Relaxed surfaces of InSb8Si32 (R-3m)

Miller indices refer to the conventional cell with roughly a = 7.8 Å, c = 56.8 Å. A slab's termination, or an adsorbate's site, needn't be the most stable one. Unless it was free, the lattice is the bulk crystal's, which may come from another functional.

A (0001) slab (2 In, 16 Sb and 64 Si atoms), relaxed in r2SCAN:
82
Lattice="7.8236 0 0 0 13.5509 0 0 0 33.2902" pbc="T T F"
In 0 13.469 7.24
Sb 3.912 4.529 9.543
Sb 1.929 1.103 9.637
Sb 5.895 1.103 9.637
Sb 0 4.511 9.566
Sb 1.967 7.89 9.555
Sb 5.857 7.89 9.555
Sb 3.912 11.278 9.574
Sb 0 11.294 9.664
Si 3.912 2.288 10.799
Si 1.958 5.637 10.806
Si 5.866 5.637 10.806
Si 0 8.975 10.807
Si 3.912 9.017 10.814
Si 0 2.282 10.853
Si 1.983 12.399 10.862
Si 5.841 12.399 10.862
Si 0 2.259 13.187
Si 3.912 2.255 13.157
Si 1.956 5.643 13.15
Si 5.867 5.643 13.15
Si 0 9.033 13.157
Si 3.912 9.03 13.158
Si 1.963 12.416 13.196
Si 5.861 12.416 13.196
Si 3.912 0.003 13.927
Si 1.96 3.389 13.911
Si 5.864 3.389 13.911
Si 0 6.772 13.903
Si 3.912 6.771 13.905
Si 1.957 10.153 13.917
Si 5.866 10.153 13.917
Si 0 13.547 13.923
Si 0 -0.001 16.279
Si 3.912 0.004 16.28
Si 1.957 3.387 16.268
Si 5.867 3.387 16.268
Si 0 6.777 16.264
Si 3.912 6.775 16.266
Si 1.956 10.163 16.275
Si 5.868 10.163 16.275
Si 1.957 1.13 17.022
Si 5.867 1.13 17.022
Si 0 4.518 17.011
Si 3.912 4.513 17.01
Si 1.956 7.905 17.015
Si 5.868 7.905 17.015
Si 0 11.291 17.026
Si 3.912 11.293 17.025
Si 1.96 1.128 19.379
Si 5.864 1.128 19.379
Si 0 4.521 19.367
Si 3.912 4.514 19.364
Si 1.957 7.915 19.373
Si 5.866 7.915 19.373
Si 0 11.296 19.388
Si 3.912 11.297 19.385
Si 0 2.258 20.104
Si 3.912 2.262 20.133
Si 1.963 5.652 20.094
Si 5.861 5.652 20.094
Si 0 9.035 20.134
Si 3.912 9.038 20.132
Si 1.956 12.424 20.14
Si 5.867 12.424 20.14
Si 0 2.235 22.437
Si 1.983 5.669 22.428
Si 5.841 5.669 22.428
Si 3.912 2.229 22.491
Si 0 9.093 22.483
Si 3.912 9.051 22.476
Si 1.958 12.431 22.484
Si 5.866 12.431 22.484
Sb 0 6.773 23.626
Sb 0 0.006 23.725
Sb 1.929 3.414 23.653
Sb 5.895 3.414 23.653
Sb 3.912 6.79 23.716
Sb 1.967 10.178 23.736
Sb 5.857 10.178 23.736
Sb 3.912 13.539 23.747
In 0 4.599 26.05

A (10-14) slab (2 In, 16 Sb and 64 Si atoms), relaxed in r2SCAN with the first 29 atoms held:
82
Lattice="7.8236 0 0 0 20.9934 0 0 0 26.5198" pbc="T T F"
Si 3.912 14.549 11.169
Si 0 14.6 11.163
Si 3.912 3.238 11.568
Si 0 3.263 11.563
Si 0 18.34 11.889
Si 3.912 18.314 11.894
Si 0 7.028 12.288
Si 3.912 6.978 12.294
Si 0 1.134 12.578
Si 3.912 1.109 12.585
Sb 1.947 13.946 12.72
Sb 5.877 13.946 12.72
Si 1.953 18.132 13.234
Si 5.871 18.132 13.234
Si 0 4.905 13.286
Si 3.912 4.865 13.302
Sb 0 9.141 13.765
Sb 3.912 9.083 13.781
Si 1.951 0.93 13.924
Si 5.872 0.93 13.924
Si 1.942 16.017 14.249
Si 5.882 16.017 14.249
Si 1.95 4.7 14.635
Si 5.873 4.7 14.635
In 3.912 12.247 14.787
Si 1.95 19.793 14.938
Si 5.873 19.793 14.938
Si 1.942 8.476 15.324
Si 5.882 8.476 15.324
Si 7.823 2.498 7.09
Sb 7.822 5.217 7.393
Sb 3.911 5.205 7.461
Si 1.999 14.5 7.715
Si 5.822 14.509 7.743
Si 3.911 2.632 7.933
Si 1.138 18.736 8.347
Si 6.679 18.746 8.309
Si 1.809 1.822 8.516
Si 6.012 1.82 8.515
In 7.822 10.042 8.834
Sb 0.003 13.293 8.914
Si 1.96 16.604 8.877
Si 5.868 16.618 8.887
Sb 3.907 13.185 8.961
Si 1.913 5.391 9.12
Si 5.908 5.391 9.121
Si 5.917 20.649 9.513
Si 1.906 20.655 9.526
Si 0.005 16.748 10.219
Si 3.909 16.703 10.223
Si 1.961 3.399 10.288
Si 5.862 3.398 10.287
Sb 1.959 7.525 10.642
Sb 5.864 7.527 10.641
Si 3.917 20.439 10.834
Si 7.817 20.492 10.927
Si 1.951 2.545 15.596
Si 5.886 2.581 15.695
Sb -0.001 15.476 15.905
Sb 3.912 15.519 15.882
Si 1.956 6.359 16.231
Si 3.916 19.645 16.214
Si 7.818 19.641 16.224
Si 5.855 6.32 16.283
Si 0.071 2.418 17.028
Si 3.874 2.365 16.993
Si 0.037 17.642 17.378
Si 3.867 17.661 17.399
Sb 2.015 9.885 17.546
Sb 5.768 9.865 17.538
Si 0.026 6.201 17.565
Si 3.892 6.372 17.616
Si 0.141 0.237 17.985
Si 3.754 0.213 18.003
Si 2.963 4.281 18.058
Si 7.816 8.46 18.229
Si 0.704 4.147 18.586
Si 5.867 20.414 18.575
Si 3.874 8.488 18.764
Sb 5.87 17.847 19.047
Sb 1.944 17.823 19.116
Si 1.937 20.537 19.422

A (0001) slab (1 In, 8 Sb and 32 Si atoms), relaxed in r2SCAN with the first 20 atoms held:
41
Lattice="7.8236 0 0 -3.9118 6.7754 0 0 0 30.9263" pbc="T T F"
Si 0 2.262 13.151
Si 3.912 2.258 13.195
Si -1.953 5.645 13.151
Si 1.953 5.645 13.151
Si 0 0 13.892
Si -1.95 3.391 13.917
Si 1.95 3.391 13.917
Si 0 6.769 13.917
Si 0 0 16.251
Si -1.951 3.39 16.276
Si 1.951 3.39 16.276
Si 0 6.77 16.276
Si 1.951 1.127 17.014
Si 5.872 1.127 17.014
Si 0 4.517 17.039
Si 3.912 4.522 17.014
Si 1.95 1.126 19.373
Si 5.873 1.126 19.373
Si 0 4.517 19.398
Si 3.912 4.524 19.373
In 0 0 7.2
Sb 0 4.517 9.53
Sb 1.934 1.117 9.59
Sb 5.89 1.117 9.59
Sb 3.912 4.542 9.59
Si 0 2.282 10.813
Si 3.912 2.258 10.817
Si -1.935 5.634 10.813
Si 1.935 5.634 10.813
Si 0 2.255 20.14
Si 3.912 2.258 20.121
Si -1.959 5.648 20.14
Si 1.959 5.648 20.14
Si 0 2.254 22.48
Si 3.912 2.258 22.464
Si -1.96 5.648 22.48
Si 1.96 5.648 22.48
Sb 0 0 23.721
Sb 3.912 0.004 23.705
Sb 1.959 3.386 23.705
Sb 5.865 3.386 23.705

A (21-34) slab (5 In, 40 Sb and 160 Si atoms), relaxed in r2SCAN with the first 76 atoms held:
205
Lattice="19.4811 0 0 3.142 20.4594 0 0 0 26.9312" pbc="T T F"
Si 10.428 8.866 11.204
Si 11.976 19.103 11.212
Si 4.107 3.857 11.329
Si 5.635 14.104 11.35
Si 12.919 4.004 11.503
Si 14.513 14.226 11.494
Si 8.133 9.218 11.621
Si 9.681 19.455 11.63
Si 16.945 9.365 11.795
Si 18.559 19.577 11.775
Si 10.624 4.355 11.921
Si 12.218 14.578 11.912
Sb 2.62 1.852 11.971
Sb 4.191 12.068 11.983
Si 7.127 7.134 12.179
Si 14.668 9.714 12.211
Si 8.698 17.359 12.183
Si 16.281 19.935 12.2
Sb 17.705 4.76 12.402
Sb 19.221 15.006 12.42
Si 9.644 2.257 12.473
Si 11.215 12.493 12.467
Si 4.843 7.489 12.583
Si 6.414 17.697 12.601
In 0 0 12.822
Si 13.703 7.612 12.76
Si 15.274 17.851 12.753
Si 7.349 2.609 12.892
Si 8.92 12.847 12.885
Si 16.209 2.763 13.044
Si 17.78 12.971 13.062
Sb 3.402 5.454 13.225
Si 11.408 7.966 13.178
Sb 4.918 15.699 13.243
Si 12.979 18.203 13.172
Si 6.342 0.524 13.445
Si 7.955 10.745 13.434
Si 13.925 3.1 13.462
Si 15.496 13.326 13.466
Si 10.405 5.881 13.732
Sb 18.432 8.392 13.662
Si 11.999 16.104 13.724
Sb 20.003 18.607 13.674
Si 5.678 11.095 13.849
Si 4.064 0.883 13.87
Si 12.942 1.004 14.014
Si 14.49 11.242 14.024
Si 9.704 16.456 14.141
Si 8.11 6.234 14.151
Si 16.988 6.355 14.295
Si 18.516 16.603 14.316
Si 10.647 1.357 14.433
Si 12.195 11.593 14.441
Sb 4.191 9.09 14.491
Sb 5.762 19.306 14.503
Si 7.127 4.138 14.703
Si 14.71 6.714 14.721
Si 8.698 14.372 14.699
Si 16.239 16.952 14.731
Sb 17.65 1.784 14.94
Sb 19.276 11.998 14.922
Si 11.215 9.495 14.993
Si 12.786 19.731 14.987
Si 4.843 4.475 15.121
Si 6.414 14.727 15.103
Si 13.703 4.629 15.273
In 1.571 7.238 15.343
Si 15.274 14.85 15.28
Si 8.92 9.847 15.413
Si 10.491 20.085 15.405
Si 17.78 10.001 15.564
Si 19.351 20.209 15.582
Si 11.408 4.981 15.693
Sb 4.973 12.692 15.745
Si 12.979 15.204 15.698
Sb 3.347 2.478 15.764
Sb 14.921 0.836 6.967
Sb 15.58 11.313 6.982
Si 12.321 20.012 7.233
Si 12.667 8.35 7.573
Si 6.482 13.004 7.625
Sb 4.32 11.541 7.75
Si 13.712 13.226 7.732
Si 4.897 2.847 7.789
Si 11.36 13.892 7.832
Si 9.038 16.72 7.774
Si 7.328 6.397 7.854
Si 10.682 9.579 7.852
Sb 2.713 1.628 8.033
Si 12.257 4.155 8
Si 15.036 15.068 8.036
Sb 16.398 4.434 8.219
Sb 17.622 14.655 8.241
Si 10.396 18.725 8.218
Si 14.422 19.24 8.233
Si 8.617 8.421 8.259
Si 16.66 19.768 8.393
Si 14.552 9.425 8.512
Si 8.933 1.53 8.618
Si 10.144 3.572 8.584
Si 10.448 11.841 8.617
Sb 5.292 14.963 8.807
Sb 3.536 4.781 8.888
Si 12.419 6.419 8.922
Si 15.369 2.234 9.042
Si 5.344 6.682 9.006
Si 7.062 16.883 8.99
Si 8.147 12.192 9.144
Si 16.819 12.328 9.126
In 2.437 13.528 9.136
Si 14.191 17.04 9.057
Si 6.648 1.971 9.157
In 19.078 5.382 9.374
Sb 16.832 8.114 9.468
Sb 18.611 18.253 9.511
Si 13.134 2.628 9.641
Si 10.291 7.226 9.574
Si 7.388 10.044 9.626
Si 11.906 17.399 9.557
Si 9.045 20.266 9.59
Si 14.682 12.723 9.834
Si 3.573 0.178 9.936
Si 5.063 10.457 9.937
Si 11.121 15.234 9.919
Si 9.362 5.164 10.08
Si 12.239 0.453 10.2
Sb 3.739 8.272 10.348
Si 13.695 10.65 10.319
Sb 5.388 18.462 10.33
Si 7.082 5.611 10.385
Si 16.032 5.761 10.38
Si 8.827 15.786 10.385
Si 17.661 16.025 10.485
Si 11.383 10.946 10.635
Si 9.879 0.719 10.654
Si 13.779 6.11 10.918
Sb 16.796 1.198 11.038
Si 6.365 3.45 10.975
Sb 18.412 11.381 11.03
Si 7.904 13.682 10.972
Si 15.413 16.34 10.991
Si 13.932 0.178 15.898
Si 8.003 7.731 15.937
Si 15.502 10.391 15.926
Si 9.61 17.952 15.937
Si 10.354 2.927 16.195
Si 12.006 13.111 16.272
Si 16.151 18.567 16.432
Si 5.757 8.019 16.495
Si 14.635 8.259 16.522
Si 7.373 18.341 16.484
Si 8.061 3.258 16.624
Sb 17.975 5.452 16.642
Si 9.675 13.528 16.665
Sb 19.517 15.96 16.654
Si 12.345 8.779 16.917
Si 13.887 19.015 16.923
Si 18.279 13.707 16.989
Si 7.196 1.136 17.076
Si 16.609 3.182 17.13
Si 8.718 11.43 17.14
Si 14.339 3.834 17.335
Si 11.481 6.671 17.342
Si 15.957 14.107 17.341
Sb 4.844 5.727 17.435
Sb 6.503 16.052 17.35
Si 13.018 16.906 17.356
Si 13.394 1.742 17.606
Si 4.989 1.4 17.724
Si 6.49 11.676 17.695
Si 15.183 11.924 17.717
Si 9.215 7.11 17.889
Si 16.374 7.129 17.897
Si 10.755 17.326 17.932
Si 17.8 17.626 17.882
Sb 18.256 8.97 18.005
Sb 19.936 19.248 17.975
Si 11.193 2.16 18.217
Si 12.888 12.221 18.293
Si 6.943 4.272 18.51
Si 8.394 14.585 18.522
Si 9.129 4.895 18.648
Si 9.77 10.01 18.637
Si 10.635 15.082 18.643
Si 12.983 5.377 18.706
Sb 5.788 9.389 18.694
Si 14.513 15.604 18.73
Sb 7.398 19.597 18.742
Si 10.414 0.017 18.811
Si 12.086 10.029 18.927
Si 17.034 11.06 18.928
Sb 19.205 12.26 18.866
Si 14.37 7.378 19.048
Si 7.937 0.285 19.106
In 4.295 14.452 19.065
Si 14.267 0.387 19.241
Sb 16.701 1.372 19.299
Si 15.984 17.432 19.367
Si 8.254 8.569 19.551
Si 11.116 4.053 19.706
Si 12.665 14.2 19.69
Si 9.856 18.787 19.654
Sb 6.882 13.018 19.864
Sb 6.12 2.292 19.971
Si 15.532 19.605 20.094

A (10-14) slab (4 In, 32 Sb and 128 Si atoms), relaxed in r2SCAN with the first 58 atoms held:
164
Lattice="15.6472 0 0 0 20.9934 0 0 0 26.5878" pbc="T T F"
Si 3.912 14.549 11.169
Si 11.735 14.549 11.169
Si 0 14.6 11.163
Si 7.824 14.6 11.163
Si 3.912 3.238 11.568
Si 11.735 3.238 11.568
Si 0 3.263 11.563
Si 7.824 3.263 11.563
Si 0 18.34 11.889
Si 3.912 18.314 11.894
Si 7.824 18.34 11.889
Si 11.735 18.314 11.894
Si 0 7.028 12.288
Si 3.912 6.978 12.294
Si 7.824 7.028 12.288
Si 11.735 6.978 12.294
Si 0 1.134 12.578
Si 3.912 1.109 12.585
Si 7.824 1.134 12.578
Si 11.735 1.109 12.585
Sb 1.947 13.946 12.72
Sb 5.877 13.946 12.72
Sb 9.77 13.946 12.72
Sb 13.701 13.946 12.72
Si 1.953 18.132 13.234
Si 5.871 18.132 13.234
Si 9.777 18.132 13.234
Si 13.694 18.132 13.234
Si 0 4.905 13.286
Si 3.912 4.865 13.302
Si 7.824 4.905 13.286
Si 11.735 4.865 13.302
Sb 0 9.141 13.765
Sb 3.912 9.083 13.781
Sb 7.824 9.141 13.765
Sb 11.735 9.083 13.781
Si 1.951 0.93 13.924
Si 5.872 0.93 13.924
Si 9.775 0.93 13.924
Si 13.696 0.93 13.924
Si 1.942 16.017 14.249
Si 5.882 16.017 14.249
Si 9.765 16.017 14.249
Si 13.705 16.017 14.249
Si 1.95 4.7 14.635
Si 5.873 4.7 14.635
Si 9.774 4.7 14.635
Si 13.697 4.7 14.635
In 3.912 12.247 14.787
In 11.735 12.247 14.787
Si 1.95 19.793 14.938
Si 5.873 19.793 14.938
Si 9.774 19.793 14.938
Si 13.697 19.793 14.938
Si 1.942 8.476 15.324
Si 5.882 8.476 15.324
Si 9.765 8.476 15.324
Si 13.705 8.476 15.324
Si 8.097 2.53 7.305
Sb 7.904 5.217 7.437
Sb 0.076 5.62 7.431
Sb 3.918 5.652 7.429
Sb 11.854 5.155 7.473
In 1.738 8.16 7.601
In 4.803 8.727 7.57
Si 1.96 14.486 7.813
Si 5.855 14.534 7.79
Si 13.73 14.53 7.824
Si 9.112 18.904 7.89
Si 12.23 2.606 8.048
Si 1.247 1.806 8.329
Si 14.492 18.75 8.322
Si 9.773 14.575 8.368
Si 1.143 18.739 8.457
Si 6.847 18.737 8.452
Si 14.334 1.733 8.642
Si 9.981 1.782 8.603
Si 6.558 1.759 8.803
Sb 0.013 13.187 8.946
Si 1.981 16.612 8.876
Si 13.681 16.643 8.896
Si 5.88 16.667 8.885
Si 9.766 16.85 8.933
Sb 11.819 13.14 8.964
Sb 3.924 13.187 8.966
Sb 7.734 13.152 8.955
Si 1.99 5.319 9.108
Si 5.885 5.42 9.07
Si 9.841 5.381 9.145
Si 13.812 5.521 9.139
Si 5.922 20.623 9.528
Si 9.754 20.588 9.5
Si 1.827 20.745 9.515
Si 13.753 20.617 9.584
Si 1.906 3.26 10.172
Si 5.837 3.426 10.246
Si 3.924 16.705 10.23
Si 11.734 16.71 10.233
Si 0.008 16.765 10.219
Si 9.797 3.388 10.307
Si 13.7 3.46 10.254
Si 7.832 16.727 10.255
Sb 9.8 7.534 10.644
Sb 1.961 7.421 10.684
Sb 5.871 7.497 10.652
Sb 13.676 7.604 10.681
Si 11.73 20.424 10.845
Si 3.873 20.465 10.82
Si 7.866 20.492 10.928
Si 15.641 20.46 10.978
Si 1.975 2.542 15.595
Si 5.853 2.58 15.712
Si 9.779 2.565 15.673
Si 13.691 2.579 15.699
Sb 0.001 15.454 15.897
Sb 3.912 15.511 15.877
Sb 7.822 15.469 15.9
Sb 11.736 15.517 15.882
Si 9.777 6.39 16.075
Si 5.759 6.318 16.247
Si 13.79 6.316 16.247
Si 1.963 6.357 16.227
Si 3.915 19.632 16.212
Si 7.819 19.638 16.227
Si 11.741 19.648 16.215
Si 15.643 19.623 16.224
Si 0.053 2.339 16.989
Si 3.847 2.393 17.032
Si 7.842 2.367 17.077
Si 11.719 2.37 17.078
Si 7.859 6.212 17.301
Si 11.692 6.212 17.299
Si 0.042 17.619 17.371
Si 3.871 17.646 17.393
Si 7.868 17.634 17.375
Si 11.691 17.658 17.394
Si 3.841 6.253 17.629
Si 0.052 6.368 17.647
Sb 1.984 9.81 17.575
Sb 13.737 9.644 17.737
Sb 9.788 9.708 17.67
Sb 5.845 9.641 17.751
Si 0.165 0.193 18.007
Si 3.779 0.212 17.984
Si 7.974 0.192 18.027
Si 11.6 0.191 18.022
Si 0.952 4.256 18.05
Si 8.612 4.252 18.393
Si 10.948 4.251 18.393
Si 3.201 4.14 18.522
Si 7.888 8.182 18.58
Si 11.69 8.186 18.57
Si 5.868 20.376 18.584
Si 13.709 20.377 18.584
Si 3.825 8.355 18.747
Si 0.126 8.439 18.859
Sb 5.873 17.809 19.043
Sb 13.7 17.81 19.041
Sb 1.95 17.794 19.111
Sb 9.774 17.8 19.118
Si 1.981 20.505 19.413
Si 9.786 20.509 19.45
Si 10.957 6.264 19.828
Si 8.582 6.256 19.851

A (21-31) slab (5 In, 40 Sb and 160 Si atoms), relaxed in r2SCAN with the first 74 atoms held:
205
Lattice="19.4811 0 0 -4.7129 20.1556 0 0 0 27.0948" pbc="T T F"
Si 5.556 2.82 11.433
Si 3.242 12.905 11.429
Si 3.272 2.295 11.548
Si 0.965 12.373 11.534
Si 12.132 2.08 11.571
Si 9.777 12.149 11.578
Si 9.837 1.543 11.678
Si 7.482 11.614 11.684
Sb 16.861 0.913 11.817
Sb 14.563 10.997 11.806
Sb 0.26 9.941 12.015
Sb -2.093 20.005 12.027
Si 7.263 9.29 12.144
Si 4.931 19.37 12.139
Si 4.968 8.754 12.25
Si 2.637 18.833 12.244
Si 13.847 8.569 12.287
Si 11.496 18.626 12.305
Si 11.568 8.023 12.395
Si 9.213 18.096 12.398
In -1.571 7.225 12.552
Si 4.771 6.427 12.71
Si 2.414 16.509 12.707
Si 2.493 5.881 12.818
Si 0.131 15.979 12.8
Si 11.371 5.696 12.855
Si 8.99 15.772 12.861
Si 9.076 5.159 12.961
Si 6.695 15.235 12.966
Sb 16.079 4.508 13.09
Sb 13.719 14.599 13.078
Sb 1.776 3.452 13.299
Sb -0.522 13.536 13.288
Si 8.857 2.835 13.421
Si 6.502 12.907 13.427
Si 6.562 2.3 13.527
Si 4.207 12.37 13.534
Si 15.374 2.076 13.571
Si 13.067 12.155 13.556
Si 13.097 1.544 13.676
Si 10.784 11.63 13.672
Si 3.985 10.044 13.991
Si 1.671 20.13 13.987
Si 10.561 9.304 14.129
Si 1.701 9.519 14.107
Si 8.207 19.374 14.136
Si -0.606 19.598 14.092
Si 8.266 8.767 14.236
Si 5.912 18.839 14.242
Sb 15.29 8.138 14.375
Sb 12.992 18.222 14.364
Sb 1.049 7.075 14.585
Sb -1.311 17.166 14.573
Si 8.073 6.439 14.697
Si 5.692 16.515 14.702
Si 5.778 5.902 14.802
Si 12.276 15.793 14.845
Si 3.397 15.978 14.808
Si 14.638 5.695 14.863
Si 12.355 5.165 14.957
Si 9.997 15.247 14.953
In -3.142 14.449 15.111
Si 5.556 3.578 15.265
Si 3.2 13.651 15.269
Si 12.132 2.841 15.419
Si 3.272 3.048 15.358
Si 9.8 12.92 15.413
Si 0.922 13.105 15.377
Si 9.837 2.304 15.524
Si 7.506 12.384 15.519
Sb 16.861 1.669 15.636
Sb 14.508 11.733 15.648
Sb 2.62 0.605 15.846
Sb 0.205 10.677 15.857
Sb 2.656 9.491 7.328
Si 11.917 15.174 7.349
Si 6.654 4.285 7.384
Si 14.313 5.092 7.383
Si 4.304 14.362 7.378
Sb 0.276 19.57 7.353
Sb 13.983 9.857 7.535
Si 12.412 1.482 7.632
Sb 11.721 19.899 7.571
Si 10.053 11.554 7.651
Si 5.372 2.112 8.076
Si 12.56 3.795 8.066
Si 3.037 12.192 8.062
Si 10.187 13.866 8.079
Si 7.406 8.693 8.216
Si 5.066 18.777 8.21
Si 10.342 0.856 8.446
Si 13.802 7.316 8.385
Si 5.032 8.344 8.359
Si 11.4 17.369 8.411
Si 2.689 18.422 8.356
Si 5.24 5.913 8.454
Si 7.979 10.922 8.457
Si 2.894 15.99 8.45
Sb 2.87 2.611 8.967
Sb 16.009 3.766 9.048
Si 10.828 4.991 8.964
Si 11.586 7.164 8.967
In 16.247 11.546 8.966
Sb 0.541 12.697 8.959
Sb 13.596 13.801 9.012
Si 8.441 15.059 8.954
Si 9.171 17.232 8.952
Si 8.509 4.397 9.067
Si 6.136 14.465 9.069
In 19.054 0.074 9.21
Si 3.384 5.069 9.428
Si 1.034 15.161 9.433
Si 15.444 1.166 9.556
Si 8.8 2.146 9.633
Si 13.041 11.216 9.559
Si 6.445 12.218 9.637
Si 13.121 0.829 9.816
Si 10.73 10.887 9.832
Si 6.611 1.444 9.903
Si 4.26 11.512 9.894
Si 1.803 8.848 9.981
Si -0.538 18.934 10.003
Si 4.036 9.234 10.275
Si 1.698 19.316 10.273
Si 8.169 8.022 10.38
Si 10.456 8.6 10.362
Sb -1.032 16.366 10.43
Si 5.828 18.109 10.373
Si 8.109 18.697 10.366
Sb 1.324 6.287 10.46
Sb 15.27 7.285 10.539
Sb 12.899 17.356 10.529
Si 5.579 5.155 10.91
Si 7.912 5.711 10.917
Si 12.247 14.898 10.943
Si 3.225 15.241 10.907
Si 5.559 15.798 10.913
Si 12.247 4.409 11.026
Si 14.607 4.828 10.96
Si 9.876 14.483 11.023
Si 7.327 10.059 15.937
Si 4.981 20.131 15.949
Si 5.038 9.526 15.98
Si 2.692 19.608 15.986
Si 11.456 19.389 16.125
Si 11.492 8.839 16.22
Si 13.809 9.301 16.187
Si 9.153 18.914 16.221
Si 4.85 7.215 16.491
Si 2.485 17.303 16.49
Si 11.434 6.502 16.692
Si 9.072 16.58 16.69
Si 0.239 16.774 16.715
Si 9.084 5.974 16.808
Si 2.588 6.759 16.75
Si 6.716 16.068 16.807
Si 8.94 3.631 17.269
Sb 1.978 4.293 17.278
Sb 15.636 5.237 17.326
Si 4.229 13.253 17.348
Si 6.605 13.718 17.252
Sb -0.4 14.322 17.29
Sb 13.317 15.302 17.284
Si 6.558 3.192 17.362
Si 12.914 2.3 17.481
Si 10.545 12.388 17.49
Si 15.218 2.564 17.556
Si 12.858 12.647 17.572
Si 6.578 0.858 17.661
Si 4.202 10.923 17.652
Si 12.82 0.037 17.948
Si 10.449 10.122 17.947
Si 4.301 0.269 17.97
Si 1.916 10.399 18.014
Si 8.121 9.371 18.061
Si 5.783 19.427 18.067
Si 13.437 6.325 18.317
Si 11.122 16.42 18.303
In 0.391 1.422 18.399
Si 5.983 6.641 18.511
Si 3.654 16.735 18.487
Sb 14.506 8.734 18.605
Sb 12.173 18.848 18.552
Si 11.218 3.439 18.706
Si 8.246 7.117 18.683
Si 8.838 13.532 18.712
Si 5.923 17.178 18.729
Si 3.892 3.517 18.816
Si 1.539 13.511 18.878
Sb 2.248 8.02 19.043
Sb -0.113 18.056 19.001
Si 8.495 0.328 19.105
Si 11.344 5.812 19.127
Si 6.128 10.418 19.106
Si 9.028 15.91 19.112
Si 5.916 4.405 19.33
Si 3.544 14.492 19.268
Sb 14.942 0.632 19.509
Si 9.164 2.712 19.542
Si 4.863 8.455 19.474
Sb 12.565 10.697 19.512
Si 6.772 12.811 19.542
Si 2.512 18.514 19.465
Sb 3.118 1.402 19.951
Sb 0.952 11.446 20.113
